Relaxed structures: Pnma La2TiO5(001) on P-4m2 Ga2AsP(100) [zincblende (110)]

1 cell of La2TiO5(001) on 2 of Ga2AsP(100), with [010] along [010]; the film is strained by +1.1% and −0.2% in the plane and −0.5% along its normal. The learned potential PET-MAD placed the film on the substrate, for up to three pairs of terminations. DFT then relaxed up to 6 Å on each side of the interface, with the rest of the substrate held and the rest of the film rigid, and the same atoms of each slab alone.

The interface (12 As, 24 Ga, 16 La, 40 O, 12 P and 8 Ti atoms), relaxed in r2SCAN+rVV10:
112
Lattice="3.9122 0 0 0 11.1223 0 0 0 60.48" pbc="T T F"
As 0 0.17 7.815
As 0 5.731 7.815
Ga 1.956 4.547 8.55
Ga 1.956 10.108 8.55
Ga 0.007 1.435 9.937
Ga 0.007 6.996 9.937
P 1.962 2.784 10.084
P 1.962 8.345 10.084
As 0.004 0.038 11.976
Ga 1.96 4.15 12.034
As 0.004 5.599 11.976
Ga 1.96 9.711 12.034
Ga 0 1.439 13.962
P 1.956 2.781 13.962
Ga 0 7 13.962
P 1.956 8.342 13.962
As 0 0 15.918
Ga 1.956 4.122 15.918
As 0 5.561 15.918
Ga 1.956 9.683 15.918
Ga 0 1.439 17.874
P 1.956 2.781 17.874
Ga 0 7 17.874
P 1.956 8.342 17.874
As 0 0 19.83
Ga 1.956 4.122 19.83
As 0 5.561 19.83
Ga 1.956 9.683 19.83
Ga 0 1.439 21.786
P 1.956 2.781 21.786
Ga 0 7 21.786
P 1.956 8.342 21.786
As 0 0 23.742
Ga 1.956 4.122 23.742
As 0 5.561 23.742
Ga 1.956 9.683 23.742
Ga 0 1.375 25.738
P 1.956 2.721 25.668
Ga 3.911 7.055 25.671
P 1.955 8.387 25.695
Ga 1.956 4.165 27.513
As 0 5.554 27.538
Ga 1.956 9.616 27.722
As 0 0.018 27.819
Ga 0.002 1.938 29.473
Ga 0.002 6.902 29.528
P 1.958 3.243 29.63
P 1.958 8.175 29.66
O 0.006 1.021 31.099
O 0.004 5.881 31.293
La 1.962 10.69 31.323
Ti 1.963 5.656 31.854
O 0.006 9.622 32.143
O 1.962 4.221 32.853
La 0.006 2.513 32.992
O 1.964 1.2 33.197
O 1.964 6.822 33.229
La 0.008 8.28 33.853
O 1.964 9.556 34.593
Ti 1.954 0.213 34.822
O 0.011 0.713 34.835
O 0.006 3.725 35.085
La 1.962 5.122 35.433
O 0.007 6.66 35.785
O 1.963 0.639 36.602
La 0.006 2.176 36.922
O 1.963 3.575 37.359
O 1.963 6.541 37.616
Ti 0.008 7.032 37.659
O 0.007 8.713 38.208
La 1.962 10.276 38.625
O 0.006 0.502 38.778
O 0.007 6.062 39.285
La 1.963 4.713 39.438
O 0.007 3.152 39.856
Ti 0.009 1.472 40.406
O 1.964 0.981 40.451
O 1.966 9.142 40.704
La 0.008 7.737 41.139
O 1.964 6.204 41.458
O 0.007 1.154 42.262
La 1.964 10.739 42.579
O 0.007 9.339 43.012
Ti 1.963 5.881 43.311
O 0.007 6.373 43.267
O 1.964 4.197 43.853
La 0.009 2.636 44.287
O 1.964 1.288 44.439
O 1.964 6.846 44.944
La 0.008 8.197 45.093
O 1.963 9.758 45.521
Ti 1.961 0.319 46.068
O 0.007 0.81 46.109
O 0.005 3.774 46.371
La 1.963 5.179 46.806
O 0.007 6.713 47.122
O 1.964 0.668 47.925
La 0.006 2.214 48.245
O 1.963 3.616 48.641
O 1.96 6.624 48.895
Ti 0.026 7.119 48.912
O 0.013 8.876 49.213
La 1.967 10.153 49.983
O 0.009 0.545 50.304
O 0.006 6.18 50.572
La 1.963 4.811 50.792
O 0.007 3.209 50.959
Ti 0.006 1.633 51.708
O 1.973 8.956 51.832
O 1.972 1.481 52.151
La 0.005 7.534 52.466
O 1.964 6.219 52.693

The strained slab of Pnma La2TiO5(001) alone (16 La, 40 O and 8 Ti atoms), relaxed in r2SCAN+rVV10:
64
Lattice="3.9122 0 0 0 11.1223 0 0 0 35.84" pbc="T T F"
O 0.003 1.105 7.128
La 1.959 10.891 7.374
O 3.898 5.871 7.616
O 0.006 9.475 7.931
Ti 1.982 5.715 8.054
O 1.962 4.144 8.823
La 0.003 2.539 8.994
O 1.957 1.199 9.239
O 1.963 6.796 9.47
La 0.009 8.29 9.81
O 1.968 9.593 10.507
Ti 1.985 0.225 10.87
O 0 0.693 10.877
O 0.002 3.729 11.152
La 1.958 5.13 11.532
O 0.003 6.692 11.845
O 1.958 0.633 12.66
La 0.001 2.17 12.98
O 1.958 3.569 13.417
O 1.958 6.535 13.674
Ti 0.003 7.026 13.717
O 0.002 8.707 14.266
La 1.957 10.27 14.683
O 0.001 0.496 14.836
O 0.002 6.056 15.343
La 1.958 4.707 15.496
O 0.002 3.146 15.914
O 1.958 0.975 16.509
Ti 0.004 1.466 16.465
O 1.96 9.136 16.762
La 0.002 7.731 17.197
O 1.958 6.198 17.516
O 0.002 1.148 18.32
La 1.959 10.733 18.637
O 0.002 9.333 19.07
O 0.002 6.367 19.325
Ti 1.958 5.875 19.369
O 1.958 4.191 19.911
La 0.004 2.631 20.345
O 1.959 1.282 20.497
O 1.958 6.84 21.002
La 0.003 8.191 21.151
O 1.958 9.752 21.579
Ti 1.956 0.313 22.126
O 0.002 0.804 22.167
O 3.912 3.768 22.429
La 1.958 5.174 22.864
O 0.002 6.708 23.181
O 1.959 0.662 23.983
La 0.001 2.208 24.303
O 1.958 3.61 24.699
O 1.955 6.618 24.953
Ti 0.021 7.113 24.97
O 0.008 8.87 25.271
La 1.962 10.147 26.041
O 0.004 0.539 26.362
O 0.001 6.174 26.63
La 1.958 4.805 26.85
O 0.002 3.204 27.017
Ti 0.001 1.627 27.766
O 1.968 8.95 27.891
O 1.966 1.476 28.209
La 0 7.528 28.524
O 1.959 6.213 28.751

The interface (12 As, 24 Ga, 16 La, 40 O, 12 P and 8 Ti atoms), relaxed in r2SCAN+rVV10:
112
Lattice="3.9122 0 0 0 11.1223 0 0 0 60.48" pbc="T T F"
P 1.956 2.947 7.868
P 1.956 8.508 7.868
Ga 3.911 1.808 8.409
Ga 3.911 7.369 8.409
Ga 1.962 4.116 9.935
Ga 1.962 9.678 9.935
As 0.005 5.553 9.979
As 0.005 11.114 9.979
P 1.958 2.796 11.936
P 1.958 8.357 11.936
Ga 0.002 1.444 11.95
Ga 0.002 7.005 11.95
As 0 0 13.897
Ga 1.956 4.122 13.897
As 0 5.561 13.897
Ga 1.956 9.683 13.897
Ga 0 1.439 15.853
P 1.956 2.781 15.853
Ga 0 7 15.853
P 1.956 8.342 15.853
As 0 0 17.809
Ga 1.956 4.122 17.809
As 0 5.561 17.809
Ga 1.956 9.683 17.809
Ga 0 1.439 19.765
P 1.956 2.781 19.765
Ga 0 7 19.765
P 1.956 8.342 19.765
As 0 0 21.722
Ga 1.956 4.122 21.722
As 0 5.561 21.722
Ga 1.956 9.683 21.722
Ga 0 1.439 23.678
P 1.956 2.781 23.678
Ga 0 7 23.678
P 1.956 8.342 23.678
Ga 1.956 4.182 25.599
As 0 11.069 25.618
As 3.912 5.618 25.653
Ga 1.956 9.632 25.657
P 1.955 2.755 27.447
Ga 3.911 1.464 27.495
Ga 3.912 6.952 27.697
P 1.956 8.379 27.713
Ga 1.956 4.035 29.397
Ga 1.954 10.177 29.367
As 3.911 0.467 29.661
As 3.912 5.389 29.654
O 1.952 9.303 31.024
O 1.956 3.081 31.228
La 3.908 7.901 31.375
Ti 3.91 2.929 31.817
O 1.954 6.813 32.118
O 3.908 1.498 32.834
La 1.951 10.928 32.879
O 3.905 9.625 33.144
O 0.002 4.091 33.192
La 1.96 5.533 33.861
O 0.007 6.857 34.492
Ti 0.029 8.629 34.769
O 1.948 9.105 34.778
O 1.951 0.964 35.021
La 3.908 2.353 35.38
O 1.951 3.898 35.744
O 3.907 9.011 36.556
La 1.95 10.548 36.876
O 3.907 0.824 37.313
O 3.907 3.791 37.57
Ti 1.952 4.281 37.613
O 1.951 5.963 38.163
La 3.906 7.526 38.58
O 1.95 8.874 38.733
O 1.95 3.311 39.239
La 3.907 1.962 39.392
O 1.951 0.402 39.81
O 3.908 9.353 40.406
Ti 1.953 9.844 40.361
O 3.909 6.392 40.658
La 1.951 4.987 41.093
O 3.907 3.454 41.412
O 1.951 9.526 42.216
La 3.908 7.989 42.533
O 1.951 6.589 42.966
O 1.951 3.623 43.221
Ti 3.906 3.131 43.265
O 3.908 1.447 43.807
La 1.953 11.008 44.241
O 3.908 9.66 44.393
O 3.907 4.096 44.898
La 1.952 5.447 45.047
O 3.907 7.008 45.476
Ti 3.905 8.691 46.022
O 1.95 9.182 46.063
O 1.948 1.024 46.325
La 3.907 2.429 46.76
O 1.951 3.963 47.077
O 3.908 9.04 47.879
La 1.95 10.586 48.199
O 3.907 0.866 48.595
O 3.904 3.874 48.849
Ti 1.97 4.369 48.866
O 1.957 6.125 49.168
La 3.911 7.402 49.937
O 1.953 8.917 50.258
O 1.949 3.43 50.526
La 3.907 2.06 50.746
O 1.951 0.459 50.913
Ti 1.95 10.005 51.662
O 0.004 6.206 51.787
O 0.003 9.853 52.106
La 1.949 4.784 52.42
O 3.908 3.469 52.647

The interface (12 As, 24 Ga, 16 La, 40 O, 12 P and 8 Ti atoms), relaxed in r2SCAN+rVV10:
112
Lattice="3.9122 0 0 0 11.1223 0 0 0 64" pbc="T T F"
As 0 0.17 7.731
As 0 5.731 7.731
Ga 1.956 4.547 8.466
Ga 1.956 10.108 8.466
Ga 0.007 1.435 9.853
Ga 0.007 6.996 9.853
P 1.962 2.784 10
P 1.962 8.345 10
As 0.004 0.038 11.892
As 0.004 5.599 11.892
Ga 1.96 4.15 11.95
Ga 1.96 9.711 11.95
Ga 0 1.439 13.877
P 1.956 2.781 13.877
Ga 0 7 13.877
P 1.956 8.342 13.877
As 0 0 15.834
Ga 1.956 4.122 15.834
As 0 5.561 15.834
Ga 1.956 9.683 15.834
Ga 0 1.439 17.79
P 1.956 2.781 17.79
Ga 0 7 17.79
P 1.956 8.342 17.79
As 0 0 19.746
Ga 1.956 4.122 19.746
As 0 5.561 19.746
Ga 1.956 9.683 19.746
Ga 0 1.439 21.702
P 1.956 2.781 21.702
Ga 0 7 21.702
P 1.956 8.342 21.702
As 0 0 23.658
Ga 1.956 4.122 23.658
As 0 5.561 23.658
Ga 1.956 9.683 23.658
Ga 3.911 1.42 25.643
P 1.955 2.769 25.613
Ga 3.911 7.022 25.592
P 1.955 8.368 25.62
As 3.909 5.479 27.491
Ga 1.954 9.768 27.546
Ga 1.953 4.032 27.632
As 3.91 0.087 27.693
Ga 3.91 7.235 29.057
P 1.953 8.373 29.549
Ga 3.906 1.756 29.608
P 1.951 3.047 29.724
O 3.903 0.606 31.11
La 1.947 10.593 31.629
O 3.901 9.414 32.596
O 1.944 10.413 34.218
Ti 3.905 9.709 34.347
O 3.903 8.111 35.172
La 1.945 6.466 35.375
O 3.901 5.211 35.471
O 3.9 10.773 35.997
La 1.944 0.888 36.209
O 3.901 2.389 36.647
Ti 3.902 4.138 37.024
O 1.944 4.625 37.087
O 1.945 7.583 37.377
La 3.9 8.991 37.745
O 1.944 10.558 38.083
O 3.9 4.468 38.893
La 1.944 6.005 39.213
O 3.9 7.404 39.65
O 3.9 10.37 39.907
Ti 1.945 10.861 39.95
O 1.944 1.42 40.499
La 3.899 2.983 40.916
O 1.944 4.331 41.069
O 1.944 9.891 41.575
La 3.9 8.542 41.729
O 1.944 6.981 42.147
O 3.901 4.81 42.742
Ti 1.946 5.301 42.697
O 3.903 1.849 42.995
La 1.945 0.444 43.429
O 3.901 10.033 43.748
O 1.944 4.983 44.553
La 3.901 3.446 44.869
O 1.944 2.046 45.303
Ti 3.9 9.71 45.602
O 1.945 10.203 45.558
O 3.901 8.026 46.144
La 1.946 6.466 46.578
O 3.901 5.117 46.73
O 3.901 10.675 47.234
La 1.945 0.904 47.383
O 3.9 2.465 47.812
Ti 3.898 4.148 48.358
O 1.944 4.639 48.4
O 1.942 7.603 48.662
La 3.9 9.009 49.096
O 1.944 10.543 49.413
O 3.9 4.444 50.223
La 1.944 6.016 50.569
O 3.9 7.44 50.941
O 3.9 10.375 51.205
Ti 1.95 10.886 51.275
O 1.945 1.514 51.578
La 3.898 3.009 52.125
O 1.943 4.262 52.305
O 1.945 9.826 52.834
La 3.901 8.561 52.936
O 1.943 6.938 53.14
O 3.9 4.696 54.016
Ti 1.942 5.353 53.976
O 1.945 5.619 55.736
O 1.93 2.903 55.93
La 3.895 3.951 56.255

The strained slab of Pnma La2TiO5(001) alone (16 La, 40 O and 8 Ti atoms), relaxed in r2SCAN+rVV10:
64
Lattice="3.9122 0 0 0 11.1223 0 0 0 38.4" pbc="T T F"
La 1.938 0.087 7.141
O 3.894 1.143 7.481
O 3.894 9.542 7.573
O 1.939 10.347 9.335
Ti 3.895 9.696 9.353
O 3.895 8.078 10.141
La 1.939 6.461 10.437
O 3.895 5.192 10.512
O 3.895 10.754 11.027
La 1.939 0.896 11.245
O 3.895 2.382 11.744
Ti 3.895 4.138 12.079
O 1.939 4.637 12.143
O 1.939 7.608 12.417
La 3.895 9.021 12.785
O 1.939 10.582 13.13
O 3.895 4.495 13.94
La 1.939 6.032 14.26
O 3.895 7.431 14.697
O 3.895 10.397 14.954
Ti 1.94 10.888 14.997
O 1.94 1.447 15.546
La 3.894 3.01 15.963
O 1.938 4.358 16.116
O 1.939 9.918 16.623
La 3.895 8.569 16.776
O 1.939 7.008 17.194
Ti 1.941 5.328 17.745
O 3.896 4.837 17.789
O 3.898 1.876 18.042
La 1.94 0.471 18.477
O 3.896 10.06 18.796
O 1.939 5.01 19.6
La 3.896 3.473 19.917
O 1.939 2.073 20.35
Ti 3.895 9.738 20.649
O 1.94 10.23 20.605
O 3.896 8.053 21.191
La 1.941 6.493 21.625
O 3.896 5.145 21.777
O 3.896 10.702 22.282
La 1.94 0.931 22.431
O 3.895 2.492 22.859
Ti 3.893 4.175 23.406
O 1.939 4.666 23.447
O 1.937 7.63 23.709
La 3.895 9.036 24.144
O 1.939 10.57 24.46
O 3.895 4.471 25.271
La 1.939 6.043 25.616
O 3.895 7.467 25.988
O 3.895 10.402 26.253
Ti 1.946 10.914 26.322
O 1.94 1.541 26.625
La 3.893 3.036 27.172
O 1.938 4.29 27.352
O 1.94 9.853 27.882
La 3.896 8.588 27.984
O 1.938 6.965 28.188
Ti 1.937 5.38 29.023
O 3.894 4.723 29.063
O 1.94 5.646 30.784
O 1.925 2.93 30.978
La 3.89 3.978 31.302
